Relaxed crystal structures

Mn2OSe (P4/mmm), relaxed in r2SCAN+rVV10:
{"group": "P4/mmm", "cell": {"a": 4.062, "c": 3.773}, "sites": [["Mn", "2f", 0, 0.5, 0], ["O", "1a", 0, 0, 0], ["Se", "1d", 0.5, 0.5, 0.5]]}

Mn2OSe (I-42d), relaxed in r2SCAN+rVV10:
{"group": "I-42d", "cell": {"a": 5.095, "c": 10.623}, "sites": [["O", "4a", 0, 0, 0], ["Se", "4b", 0, 0, 0.5], ["Mn", "8d", 0.1597, 0.25, 0.125]]}

Mn2OSe (P-4m2), relaxed in r2SCAN+rVV10:
{"group": "P-4m2", "cell": {"a": 3.758, "c": 4.783}, "sites": [["O", "1a", 0, 0, 0], ["Se", "1c", 0.5, 0.5, 0.5], ["Mn", "2g", 0, 0.5, 0.1543]]}

Mn4O3Se (P-4m2), relaxed in r2SCAN+rVV10:
{"group": "P-4m2", "cell": {"a": 3.592, "c": 9.098}, "sites": [["Se", "1a", 0, 0, 0], ["Mn", "2g", 0, 0.5, 0.1868], ["O", "2f", 0.5, 0.5, 0.2885], ["Mn", "2g", 0, 0.5, 0.6111], ["O", "1d", 0, 0, 0.5]]}

Mn4OSe3 (P-4m2), relaxed in r2SCAN+rVV10:
{"group": "P-4m2", "cell": {"a": 3.955, "c": 10.426}, "sites": [["O", "1a", 0, 0, 0], ["Mn", "2g", 0, 0.5, 0.0541], ["Se", "2f", 0.5, 0.5, 0.2075], ["Mn", "2g", 0, 0.5, 0.6461], ["Se", "1d", 0, 0, 0.5]]}

MnSe (P63/mmc), relaxed in HSE06:
{"group": "P6_3/mmc", "cell": {"a": 3.844, "c": 6.329}, "sites": [["Mn", "2a", 0, 0, 0], ["Se", "2c", "1/3", "2/3", 0.25]]}
